Relaxed structures from a DFT study of the reaction Sb (adatom) + Si (top layer) → Sb (top layer) + Si (adatom) (incorporation of an adatom) on clean Si(001)-2×1, strained by −1.5% in its plane

They can include metastable forms and reference structures, such as a clean host or a free molecule. Learned potentials proposed many of the starting structures, and made any amorphous part.

A slab (H32SbSi112, net moment 1 μB), relaxed in r2SCAN+rVV10 with the first 64 atoms held:
145
Lattice="15.1441 0 0 0 15.1441 0 0 0 22.5" pbc="T T F"
H 1.893 0.771 6
H 5.679 0.771 6
H 9.465 0.771 6
H 13.251 0.771 6
H 1.893 3.015 6
H 5.679 3.015 6
H 9.465 3.015 6
H 13.251 3.015 6
H 1.893 4.557 6
H 5.679 4.557 6
H 9.465 4.557 6
H 13.251 4.557 6
H 1.893 6.801 6
H 5.679 6.801 6
H 9.465 6.801 6
H 13.251 6.801 6
H 1.893 8.343 6
H 5.679 8.343 6
H 9.465 8.343 6
H 13.251 8.343 6
H 1.893 10.587 6
H 5.679 10.587 6
H 9.465 10.587 6
H 13.251 10.587 6
H 1.893 12.129 6
H 5.679 12.129 6
H 9.465 12.129 6
H 13.251 12.129 6
H 1.893 14.373 6
H 5.679 14.373 6
H 9.465 14.373 6
H 13.251 14.373 6
Si 1.893 1.893 6.98
Si 5.679 1.893 6.98
Si 9.465 1.893 6.98
Si 13.251 1.893 6.98
Si 1.893 5.679 6.98
Si 5.679 5.679 6.98
Si 9.465 5.679 6.98
Si 13.251 5.679 6.98
Si 1.893 9.465 6.98
Si 5.679 9.465 6.98
Si 9.465 9.465 6.98
Si 13.251 9.465 6.98
Si 1.893 13.251 6.98
Si 5.679 13.251 6.98
Si 9.465 13.251 6.98
Si 13.251 13.251 6.98
Si 0 1.893 8.354
Si 3.786 1.893 8.354
Si 7.572 1.893 8.354
Si 11.358 1.893 8.354
Si 0 5.679 8.354
Si 3.786 5.679 8.354
Si 7.572 5.679 8.354
Si 11.358 5.679 8.354
Si 0 9.465 8.354
Si 3.786 9.465 8.354
Si 7.572 9.465 8.354
Si 11.358 9.465 8.354
Si 0 13.251 8.354
Si 3.786 13.251 8.354
Si 7.572 13.251 8.354
Si 11.358 13.251 8.354
Si 3.806 -0.001 9.725
Si 7.526 0.006 9.742
Si 11.372 0.001 9.731
Si 15.075 0.001 9.731
Si 3.841 3.783 9.72
Si 7.547 3.782 9.726
Si 11.399 3.786 9.727
Si 15.139 3.776 9.709
Si 3.802 7.574 9.72
Si 7.517 7.573 9.726
Si 11.383 7.573 9.713
Si 15.105 7.584 9.704
Si 3.842 11.361 9.721
Si 7.569 11.353 9.739
Si 11.41 11.355 9.738
Si 15.111 11.355 9.737
Si 1.865 -0.001 10.999
Si 9.455 0.015 11.044
Si 1.917 3.787 11.004
Si 9.472 3.781 11.024
Si 1.87 7.574 11.003
Si 9.454 7.569 10.997
Si 1.914 11.359 11
Si 13.288 3.756 11.145
Si 13.252 7.612 11.141
Si 9.498 11.326 11.053
Si 5.651 0.004 11.196
Si 13.213 0.001 11.206
Si 5.693 3.776 11.184
Si 5.646 7.579 11.18
Si 13.26 11.347 11.219
Si 5.701 11.372 11.18
Si 1.889 1.891 12.345
Si 1.865 5.681 12.349
Si 9.386 5.687 12.338
Si 1.89 9.467 12.346
Si 1.889 13.252 12.346
Si 9.46 1.916 12.408
Si 9.52 9.41 12.396
Si 9.467 13.245 12.37
Si 13.317 5.687 12.458
Si 5.673 1.891 12.621
Si 13.246 1.904 12.625
Si 5.619 5.68 12.578
Si 13.227 9.446 12.649
Si 5.651 9.48 12.588
Si 5.678 13.255 12.616
Si 13.241 13.251 12.628
Si 11.318 5.686 13.634
Si 7.599 5.685 13.827
Si 7.656 9.448 13.82
Si 0.095 1.776 13.885
Si 7.661 1.81 13.903
Si 3.68 2.014 13.892
Si 3.659 5.569 13.883
Si 0.053 5.791 13.883
Si 0.093 9.347 13.888
Si 3.681 9.585 13.894
Si 3.685 13.145 13.889
Si 11.256 13.143 13.922
Si 0.094 13.362 13.892
Si 7.662 13.381 13.907
Si 11.28 2.01 13.96
Si 11.252 9.439 13.992
Si 2.792 0.006 14.629
Si 0.958 3.793 14.621
Si 2.779 7.578 14.621
Si 0.984 11.353 14.63
Si 8.585 11.401 14.636
Si 10.336 0 14.681
Si 8.197 3.785 15.001
Si 10.558 3.946 15.139
Si 10.661 7.431 15.145
Si 0.577 -0.001 15.391
Si 8.119 0.018 15.385
Si 3.175 3.795 15.388
Si 0.559 7.564 15.383
Si 10.781 11.327 15.381
Si 3.199 11.365 15.39
Sb 8.045 7.566 15.552
Si 11.963 5.645 15.967

A slab (H32SbSi112, net moment 1 μB), relaxed in r2SCAN+rVV10 with the first 64 atoms held:
145
Lattice="15.1441 0 0 0 15.1441 0 0 0 22.5" pbc="T T F"
H 1.893 0.771 6
H 5.679 0.771 6
H 9.465 0.771 6
H 13.251 0.771 6
H 1.893 3.015 6
H 5.679 3.015 6
H 9.465 3.015 6
H 13.251 3.015 6
H 1.893 4.557 6
H 5.679 4.557 6
H 9.465 4.557 6
H 13.251 4.557 6
H 1.893 6.801 6
H 5.679 6.801 6
H 9.465 6.801 6
H 13.251 6.801 6
H 1.893 8.343 6
H 5.679 8.343 6
H 9.465 8.343 6
H 13.251 8.343 6
H 1.893 10.587 6
H 5.679 10.587 6
H 9.465 10.587 6
H 13.251 10.587 6
H 1.893 12.129 6
H 5.679 12.129 6
H 9.465 12.129 6
H 13.251 12.129 6
H 1.893 14.373 6
H 5.679 14.373 6
H 9.465 14.373 6
H 13.251 14.373 6
Si 1.893 1.893 6.98
Si 5.679 1.893 6.98
Si 9.465 1.893 6.98
Si 13.251 1.893 6.98
Si 1.893 5.679 6.98
Si 5.679 5.679 6.98
Si 9.465 5.679 6.98
Si 13.251 5.679 6.98
Si 1.893 9.465 6.98
Si 5.679 9.465 6.98
Si 9.465 9.465 6.98
Si 13.251 9.465 6.98
Si 1.893 13.251 6.98
Si 5.679 13.251 6.98
Si 9.465 13.251 6.98
Si 13.251 13.251 6.98
Si 0 1.893 8.354
Si 3.786 1.893 8.354
Si 7.572 1.893 8.354
Si 11.358 1.893 8.354
Si 0 5.679 8.354
Si 3.786 5.679 8.354
Si 7.572 5.679 8.354
Si 11.358 5.679 8.354
Si 0 9.465 8.354
Si 3.786 9.465 8.354
Si 7.572 9.465 8.354
Si 11.358 9.465 8.354
Si 0 13.251 8.354
Si 3.786 13.251 8.354
Si 7.572 13.251 8.354
Si 11.358 13.251 8.354
Si 7.557 -0.001 9.72
Si 11.413 -0.001 9.726
Si 3.795 3.796 9.706
Si 7.541 3.788 9.734
Si 11.38 3.789 9.728
Si 15.097 3.788 9.715
Si 3.853 7.571 9.73
Si 7.549 7.569 9.731
Si 11.396 7.565 9.74
Si 15.124 7.573 9.726
Si 3.819 11.361 9.734
Si 7.521 11.36 9.739
Si 11.357 11.363 9.74
Si 15.092 11.358 9.717
Si 3.825 15.132 9.701
Si 15.128 15.142 9.721
Si 1.917 -0.001 11.002
Si 1.874 3.786 11.001
Si 9.467 3.8 11.046
Si 9.467 7.544 11.04
Si 1.919 7.575 11.001
Si 1.873 11.359 10.998
Si 9.488 15.141 11.013
Si 5.644 3.819 11.143
Si 9.432 11.371 11.06
Si 5.677 15.106 11.136
Si 13.245 3.792 11.17
Si 5.709 7.571 11.209
Si 13.271 7.573 11.189
Si 5.667 11.368 11.216
Si 13.232 11.357 11.17
Si 13.281 15.138 11.18
Si 1.921 1.893 12.345
Si 1.897 5.681 12.344
Si 1.894 9.468 12.346
Si 1.894 13.25 12.346
Si 9.544 1.887 12.354
Si 9.436 5.667 12.429
Si 9.424 9.443 12.365
Si 9.407 13.288 12.404
Si 5.604 1.887 12.452
Si 13.318 1.897 12.572
Si 5.682 5.665 12.628
Si 13.276 5.677 12.599
Si 5.686 9.469 12.629
Si 13.264 9.475 12.596
Si 13.277 13.24 12.591
Si 5.692 13.272 12.64
Si 7.594 1.871 13.629
Si 11.353 1.888 13.844
Si 3.73 1.784 13.881
Si 0.131 2.004 13.879
Si 0.109 5.554 13.891
Si 11.29 5.692 13.872
Si 3.69 5.798 13.885
Si 3.689 9.359 13.889
Si 11.263 9.435 13.852
Si 7.678 9.545 13.9
Si 0.099 9.578 13.888
Si 0.103 13.131 13.893
Si 11.286 13.285 13.855
Si 3.689 13.371 13.888
Si 7.647 5.584 13.951
Si 7.659 13.292 13.982
Si 2.825 3.782 14.62
Si 0.985 7.567 14.627
Si 2.799 11.365 14.632
Si 1.007 15.138 14.619
Si 10.282 11.369 14.657
Si 10.665 0.03 15.045
Si 10.675 3.766 15.006
Si 8.294 0.13 15.131
Si 8.309 3.625 15.111
Si 10.673 7.569 15.101
Si 8.08 11.388 15.339
Si 3.224 0.011 15.38
Si 0.608 3.774 15.39
Si 3.2 7.577 15.385
Si 0.581 11.353 15.393
Sb 8.065 7.58 15.574
Si 6.974 1.889 15.966

A slab (H32SbSi112, net moment 1 μB), relaxed in r2SCAN+rVV10 with the first 64 atoms held:
145
Lattice="15.1441 0 0 0 15.1441 0 0 0 22.5" pbc="T T F"
H 1.893 0.771 6
H 5.679 0.771 6
H 9.465 0.771 6
H 13.251 0.771 6
H 1.893 3.015 6
H 5.679 3.015 6
H 9.465 3.015 6
H 13.251 3.015 6
H 1.893 4.557 6
H 5.679 4.557 6
H 9.465 4.557 6
H 13.251 4.557 6
H 1.893 6.801 6
H 5.679 6.801 6
H 9.465 6.801 6
H 13.251 6.801 6
H 1.893 8.343 6
H 5.679 8.343 6
H 9.465 8.343 6
H 13.251 8.343 6
H 1.893 10.587 6
H 5.679 10.587 6
H 9.465 10.587 6
H 13.251 10.587 6
H 1.893 12.129 6
H 5.679 12.129 6
H 9.465 12.129 6
H 13.251 12.129 6
H 1.893 14.373 6
H 5.679 14.373 6
H 9.465 14.373 6
H 13.251 14.373 6
Si 1.893 1.893 6.98
Si 5.679 1.893 6.98
Si 9.465 1.893 6.98
Si 13.251 1.893 6.98
Si 1.893 5.679 6.98
Si 5.679 5.679 6.98
Si 9.465 5.679 6.98
Si 13.251 5.679 6.98
Si 1.893 9.465 6.98
Si 5.679 9.465 6.98
Si 9.465 9.465 6.98
Si 13.251 9.465 6.98
Si 1.893 13.251 6.98
Si 5.679 13.251 6.98
Si 9.465 13.251 6.98
Si 13.251 13.251 6.98
Si 0 1.893 8.354
Si 3.786 1.893 8.354
Si 7.572 1.893 8.354
Si 11.358 1.893 8.354
Si 0 5.679 8.354
Si 3.786 5.679 8.354
Si 7.572 5.679 8.354
Si 11.358 5.679 8.354
Si 0 9.465 8.354
Si 3.786 9.465 8.354
Si 7.572 9.465 8.354
Si 11.358 9.465 8.354
Si 0 13.251 8.354
Si 3.786 13.251 8.354
Si 7.572 13.251 8.354
Si 11.358 13.251 8.354
Si 3.784 0.01 9.71
Si 7.524 0.001 9.726
Si 11.376 0.005 9.728
Si 15.08 0.002 9.724
Si 3.847 3.781 9.725
Si 7.554 3.786 9.731
Si 11.399 3.779 9.743
Si 15.124 3.785 9.719
Si 3.82 7.577 9.735
Si 7.519 7.577 9.733
Si 11.374 7.579 9.73
Si 15.09 7.572 9.721
Si 3.828 11.347 9.702
Si 7.568 11.351 9.73
Si 11.414 11.354 9.734
Si 15.132 11.358 9.719
Si 1.916 3.786 10.997
Si 1.874 7.576 11
Si 9.441 7.616 11.027
Si 1.921 11.362 11.001
Si 9.497 11.351 11.043
Si 1.861 15.142 11.006
Si 9.447 15.142 11.022
Si 5.635 0.026 11.143
Si 9.469 3.766 11.051
Si 5.682 11.329 11.135
Si 13.228 0.001 11.192
Si 5.707 3.771 11.194
Si 13.28 3.774 11.185
Si 5.673 7.593 11.217
Si 13.232 7.573 11.183
Si 13.291 11.364 11.178
Si 1.891 1.897 12.345
Si 1.894 5.68 12.339
Si 9.471 5.709 12.332
Si 1.9 9.468 12.345
Si 9.459 1.864 12.418
Si 9.448 9.472 12.437
Si 1.917 13.25 12.355
Si 9.557 13.254 12.36
Si 5.617 13.246 12.465
Si 5.677 1.874 12.625
Si 13.254 1.894 12.617
Si 5.652 5.671 12.596
Si 13.271 5.673 12.587
Si 5.694 9.5 12.647
Si 13.277 9.469 12.588
Si 13.277 13.249 12.6
Si 7.613 13.235 13.64
Si 7.66 5.672 13.826
Si 0.1 1.77 13.894
Si 3.683 2.008 13.884
Si 11.268 1.959 13.9
Si 3.679 5.564 13.893
Si 11.278 5.557 13.851
Si 0.103 5.783 13.884
Si 0.107 9.355 13.886
Si 3.691 9.594 13.895
Si 11.323 9.651 13.9
Si 3.733 13.138 13.886
Si 11.313 13.158 13.888
Si 0.113 13.357 13.88
Si 7.629 1.715 13.98
Si 7.673 9.622 13.972
Si 0.991 3.775 14.629
Si 2.801 7.582 14.624
Si 10.59 7.612 14.622
Si 1.006 11.358 14.627
Si 2.822 15.134 14.621
Si 8.597 3.707 14.652
Si 10.737 15.119 14.995
Si 8.495 11.533 15.126
Si 8.383 14.952 15.163
Si 3.206 3.783 15.395
Si 10.806 3.786 15.355
Si 0.585 7.569 15.378
Si 3.227 11.373 15.394
Si 10.873 11.405 15.411
Si 0.606 15.13 15.383
Sb 8.15 7.571 15.55
Si 7.049 13.19 15.97

A slab (H32SbSi112, net moment 1 μB), relaxed in r2SCAN+rVV10 with the first 64 atoms held:
145
Lattice="15.1441 0 0 0 15.1441 0 0 0 22.5" pbc="T T F"
H 1.893 0.771 6
H 5.679 0.771 6
H 9.465 0.771 6
H 13.251 0.771 6
H 1.893 3.015 6
H 5.679 3.015 6
H 9.465 3.015 6
H 13.251 3.015 6
H 1.893 4.557 6
H 5.679 4.557 6
H 9.465 4.557 6
H 13.251 4.557 6
H 1.893 6.801 6
H 5.679 6.801 6
H 9.465 6.801 6
H 13.251 6.801 6
H 1.893 8.343 6
H 5.679 8.343 6
H 9.465 8.343 6
H 13.251 8.343 6
H 1.893 10.587 6
H 5.679 10.587 6
H 9.465 10.587 6
H 13.251 10.587 6
H 1.893 12.129 6
H 5.679 12.129 6
H 9.465 12.129 6
H 13.251 12.129 6
H 1.893 14.373 6
H 5.679 14.373 6
H 9.465 14.373 6
H 13.251 14.373 6
Si 1.893 1.893 6.98
Si 5.679 1.893 6.98
Si 9.465 1.893 6.98
Si 13.251 1.893 6.98
Si 1.893 5.679 6.98
Si 5.679 5.679 6.98
Si 9.465 5.679 6.98
Si 13.251 5.679 6.98
Si 1.893 9.465 6.98
Si 5.679 9.465 6.98
Si 9.465 9.465 6.98
Si 13.251 9.465 6.98
Si 1.893 13.251 6.98
Si 5.679 13.251 6.98
Si 9.465 13.251 6.98
Si 13.251 13.251 6.98
Si 0 1.893 8.354
Si 3.786 1.893 8.354
Si 7.572 1.893 8.354
Si 11.358 1.893 8.354
Si 0 5.679 8.354
Si 3.786 5.679 8.354
Si 7.572 5.679 8.354
Si 11.358 5.679 8.354
Si 0 9.465 8.354
Si 3.786 9.465 8.354
Si 7.572 9.465 8.354
Si 11.358 9.465 8.354
Si 0 13.251 8.354
Si 3.786 13.251 8.354
Si 7.572 13.251 8.354
Si 11.358 13.251 8.354
Si 3.797 0.001 9.724
Si 7.508 0.002 9.73
Si 11.362 0.004 9.726
Si 15.093 0.011 9.708
Si 3.841 3.784 9.719
Si 7.571 3.786 9.745
Si 11.408 3.784 9.74
Si 15.112 3.78 9.734
Si 3.808 7.571 9.719
Si 7.53 7.579 9.737
Si 11.392 7.575 9.718
Si 15.084 7.574 9.726
Si 0.002 11.349 9.704
Si 3.843 11.358 9.719
Si 7.552 11.351 9.731
Si 11.397 11.356 9.729
Si 1.86 -0.001 11.004
Si 9.429 0.016 11.02
Si 1.914 3.779 10.999
Si 1.873 7.569 10.997
Si 9.475 7.605 11.016
Si 1.921 11.363 11.004
Si 9.476 11.375 11.04
Si 13.239 0.033 11.147
Si 9.502 3.766 11.067
Si 13.295 11.338 11.132
Si 5.638 0.001 11.187
Si 5.698 3.772 11.18
Si 13.262 3.751 11.215
Si 5.653 7.573 11.185
Si 13.224 7.572 11.198
Si 5.694 11.368 11.183
Si 1.89 5.675 12.338
Si 1.892 9.462 12.338
Si 1.881 1.891 12.352
Si 9.485 1.87 12.434
Si 9.481 5.719 12.353
Si 9.482 9.478 12.4
Si 1.864 13.252 12.355
Si 9.366 13.273 12.365
Si 13.304 13.251 12.467
Si 5.669 1.891 12.611
Si 5.643 5.669 12.585
Si 13.266 5.666 12.599
Si 5.644 9.468 12.593
Si 13.268 9.484 12.601
Si 5.649 13.256 12.603
Si 13.206 1.859 12.666
Si 11.308 13.255 13.646
Si 7.649 5.663 13.815
Si 7.642 9.485 13.837
Si 7.629 1.709 13.918
Si 0.08 1.764 13.894
Si 3.68 2.002 13.888
Si 11.291 5.53 13.894
Si 3.675 5.562 13.891
Si 0.102 5.78 13.884
Si 0.103 9.35 13.879
Si 3.673 9.59 13.896
Si 11.315 9.646 13.945
Si 3.667 13.145 13.88
Si 0.045 13.361 13.886
Si 7.609 13.369 13.897
Si 11.226 1.819 14.013
Si 2.775 0.001 14.626
Si 8.551 3.686 14.619
Si 0.979 3.766 14.63
Si 2.789 7.576 14.623
Si 0.961 11.37 14.621
Si 10.57 7.577 14.67
Si 8.2 11.412 14.993
Si 10.424 14.992 15.123
Si 10.557 11.54 15.174
Si 10.753 3.738 15.36
Si 3.195 3.78 15.389
Si 0.573 7.567 15.382
Si 3.177 11.374 15.389
Si 0.555 15.13 15.389
Si 8.047 15.103 15.433
Sb 8.103 7.555 15.543
Si 11.873 13.336 15.972

A slab (H32SbSi112, net moment 1 μB), relaxed in r2SCAN+rVV10 with the first 64 atoms held:
145
Lattice="15.1441 0 0 0 15.1441 0 0 0 22.5" pbc="T T F"
H 1.893 0.771 6
H 5.679 0.771 6
H 9.465 0.771 6
H 13.251 0.771 6
H 1.893 3.015 6
H 5.679 3.015 6
H 9.465 3.015 6
H 13.251 3.015 6
H 1.893 4.557 6
H 5.679 4.557 6
H 9.465 4.557 6
H 13.251 4.557 6
H 1.893 6.801 6
H 5.679 6.801 6
H 9.465 6.801 6
H 13.251 6.801 6
H 1.893 8.343 6
H 5.679 8.343 6
H 9.465 8.343 6
H 13.251 8.343 6
H 1.893 10.587 6
H 5.679 10.587 6
H 9.465 10.587 6
H 13.251 10.587 6
H 1.893 12.129 6
H 5.679 12.129 6
H 9.465 12.129 6
H 13.251 12.129 6
H 1.893 14.373 6
H 5.679 14.373 6
H 9.465 14.373 6
H 13.251 14.373 6
Si 1.893 1.893 6.98
Si 5.679 1.893 6.98
Si 9.465 1.893 6.98
Si 13.251 1.893 6.98
Si 1.893 5.679 6.98
Si 5.679 5.679 6.98
Si 9.465 5.679 6.98
Si 13.251 5.679 6.98
Si 1.893 9.465 6.98
Si 5.679 9.465 6.98
Si 9.465 9.465 6.98
Si 13.251 9.465 6.98
Si 1.893 13.251 6.98
Si 5.679 13.251 6.98
Si 9.465 13.251 6.98
Si 13.251 13.251 6.98
Si 0 1.893 8.354
Si 3.786 1.893 8.354
Si 7.572 1.893 8.354
Si 11.358 1.893 8.354
Si 0 5.679 8.354
Si 3.786 5.679 8.354
Si 7.572 5.679 8.354
Si 11.358 5.679 8.354
Si 0 9.465 8.354
Si 3.786 9.465 8.354
Si 7.572 9.465 8.354
Si 11.358 9.465 8.354
Si 0 13.251 8.354
Si 3.786 13.251 8.354
Si 7.572 13.251 8.354
Si 11.358 13.251 8.354
Si 7.505 0 9.727
Si 11.373 0.001 9.722
Si 3.838 3.786 9.733
Si 7.541 3.79 9.739
Si 11.408 3.785 9.73
Si 15.136 3.788 9.738
Si 3.795 7.574 9.729
Si 7.53 7.562 9.708
Si 11.383 7.569 9.711
Si 15.081 7.572 9.728
Si 3.835 11.36 9.718
Si 7.58 11.369 9.706
Si 11.409 11.36 9.726
Si 15.123 11.362 9.724
Si 3.803 15.138 9.733
Si 15.096 15.137 9.739
Si 9.435 0.004 11
Si 1.926 3.804 11.041
Si 9.479 3.797 11.021
Si 1.857 7.552 11.021
Si 9.454 7.569 10.986
Si 1.912 11.339 11.011
Si 9.488 11.349 11.023
Si 1.88 15.122 11.041
Si 5.676 7.54 11.148
Si 5.725 11.402 11.127
Si 5.647 0.011 11.203
Si 13.221 0.006 11.187
Si 5.686 3.806 11.214
Si 13.275 3.78 11.187
Si 13.215 7.555 11.184
Si 13.27 11.359 11.181
Si 9.496 5.704 12.348
Si 9.483 9.438 12.345
Si 9.466 13.257 12.348
Si 1.904 1.887 12.363
Si 9.461 1.893 12.354
Si 1.922 5.693 12.412
Si 1.817 9.455 12.36
Si 5.74 9.484 12.449
Si 1.925 13.201 12.395
Si 5.678 1.904 12.627
Si 13.255 1.89 12.615
Si 13.245 5.662 12.606
Si 13.196 9.461 12.576
Si 5.705 13.25 12.611
Si 13.233 13.256 12.595
Si 5.627 5.703 12.651
Si 3.765 9.48 13.653
Si 7.67 5.714 13.827
Si 7.651 9.443 13.819
Si 0.105 1.786 13.891
Si 7.667 1.764 13.905
Si 3.696 2.035 13.916
Si 11.264 1.997 13.892
Si 11.256 5.602 13.88
Si 0.079 5.787 13.888
Si 15.141 9.278 13.876
Si 11.234 9.535 13.877
Si 3.748 13.146 13.943
Si 11.258 13.15 13.894
Si 0.069 13.358 13.882
Si 7.678 13.397 13.901
Si 3.656 5.733 14.001
Si 10.361 0.004 14.638
Si 8.597 3.746 14.619
Si 0.984 3.8 14.641
Si 0.795 11.297 14.593
Si 8.587 11.406 14.606
Si 2.818 0.018 14.664
Si 10.77 7.569 15.032
Si 2.867 7.716 15.099
Si 3.079 11.218 15.167
Si 8.147 0.007 15.42
Si 3.191 3.835 15.381
Si 10.8 3.796 15.355
Si 0.489 7.557 15.41
Si 10.789 11.344 15.353
Si 0.594 15.135 15.368
Sb 8.163 7.585 15.566
Si 4.307 9.349 15.984

A slab (H32SbSi112, net moment 1 μB), relaxed in r2SCAN+rVV10 with the first 64 atoms held:
145
Lattice="15.1441 0 0 0 15.1441 0 0 0 22.5" pbc="T T F"
H 1.893 0.771 6
H 5.679 0.771 6
H 9.465 0.771 6
H 13.251 0.771 6
H 1.893 3.015 6
H 5.679 3.015 6
H 9.465 3.015 6
H 13.251 3.015 6
H 1.893 4.557 6
H 5.679 4.557 6
H 9.465 4.557 6
H 13.251 4.557 6
H 1.893 6.801 6
H 5.679 6.801 6
H 9.465 6.801 6
H 13.251 6.801 6
H 1.893 8.343 6
H 5.679 8.343 6
H 9.465 8.343 6
H 13.251 8.343 6
H 1.893 10.587 6
H 5.679 10.587 6
H 9.465 10.587 6
H 13.251 10.587 6
H 1.893 12.129 6
H 5.679 12.129 6
H 9.465 12.129 6
H 13.251 12.129 6
H 1.893 14.373 6
H 5.679 14.373 6
H 9.465 14.373 6
H 13.251 14.373 6
Si 1.893 1.893 6.98
Si 5.679 1.893 6.98
Si 9.465 1.893 6.98
Si 13.251 1.893 6.98
Si 1.893 5.679 6.98
Si 5.679 5.679 6.98
Si 9.465 5.679 6.98
Si 13.251 5.679 6.98
Si 1.893 9.465 6.98
Si 5.679 9.465 6.98
Si 9.465 9.465 6.98
Si 13.251 9.465 6.98
Si 1.893 13.251 6.98
Si 5.679 13.251 6.98
Si 9.465 13.251 6.98
Si 13.251 13.251 6.98
Si 0 1.893 8.354
Si 3.786 1.893 8.354
Si 7.572 1.893 8.354
Si 11.358 1.893 8.354
Si 0 5.679 8.354
Si 3.786 5.679 8.354
Si 7.572 5.679 8.354
Si 11.358 5.679 8.354
Si 0 9.465 8.354
Si 3.786 9.465 8.354
Si 7.572 9.465 8.354
Si 11.358 9.465 8.354
Si 0 13.251 8.354
Si 3.786 13.251 8.354
Si 7.572 13.251 8.354
Si 11.358 13.251 8.354
Si 7.554 0.002 9.721
Si 11.423 0 9.726
Si 3.795 3.788 9.738
Si 7.52 3.786 9.729
Si 11.388 3.791 9.739
Si 15.092 3.787 9.733
Si 3.854 7.571 9.728
Si 7.556 7.569 9.717
Si 11.404 7.562 9.704
Si 15.139 7.574 9.729
Si 3.806 11.361 9.724
Si 7.519 11.359 9.724
Si 11.35 11.369 9.705
Si 15.094 11.359 9.718
Si 3.83 15.137 9.737
Si 15.123 15.138 9.735
Si 9.492 0.008 10.996
Si 1.86 3.802 11.041
Si 9.449 3.798 11.019
Si 1.933 7.55 11.021
Si 9.491 7.572 10.995
Si 1.874 11.337 11.011
Si 9.44 11.351 11.02
Si 1.902 15.12 11.041
Si 13.255 7.54 11.146
Si 13.203 11.403 11.127
Si 5.703 0.007 11.183
Si 13.277 0.011 11.205
Si 5.656 3.784 11.188
Si 13.244 3.804 11.214
Si 5.72 7.556 11.187
Si 5.659 11.357 11.181
Si 9.458 13.261 12.34
Si 1.879 1.885 12.364
Si 9.463 1.894 12.353
Si 1.869 5.691 12.412
Si 9.44 5.701 12.354
Si 9.456 9.448 12.353
Si 1.97 9.453 12.359
Si 13.19 9.482 12.445
Si 1.857 13.199 12.396
Si 5.671 1.89 12.61
Si 13.247 1.905 12.629
Si 5.692 5.664 12.614
Si 13.31 5.704 12.647
Si 5.736 9.461 12.581
Si 13.22 13.248 12.614
Si 5.691 13.259 12.591
Si 0.022 9.476 13.65
Si 11.278 5.71 13.847
Si 11.299 9.443 13.847
Si 3.679 1.788 13.889
Si 11.254 1.771 13.904
Si 0.086 2.032 13.916
Si 7.658 1.993 13.887
Si 7.687 5.594 13.877
Si 3.711 5.788 13.891
Si 3.789 9.282 13.877
Si 7.705 9.551 13.872
Si 0.033 13.142 13.944
Si 7.667 13.161 13.881
Si 3.713 13.359 13.883
Si 11.239 13.384 13.895
Si 0.135 5.73 13.999
Si 8.562 0.007 14.632
Si 2.802 3.802 14.642
Si 10.32 3.752 14.638
Si 2.987 11.299 14.598
Si 10.322 11.394 14.624
Si 0.964 0.015 14.664
Si 10.634 7.579 15.077
Si 0.919 7.713 15.1
Si 0.702 11.213 15.168
Si 8.112 11.361 15.348
Si 10.775 0.002 15.413
Si 0.594 3.832 15.382
Si 8.11 3.788 15.355
Si 3.299 7.56 15.409
Si 3.189 15.137 15.366
Sb 8.03 7.576 15.53
Si 14.615 9.34 15.978
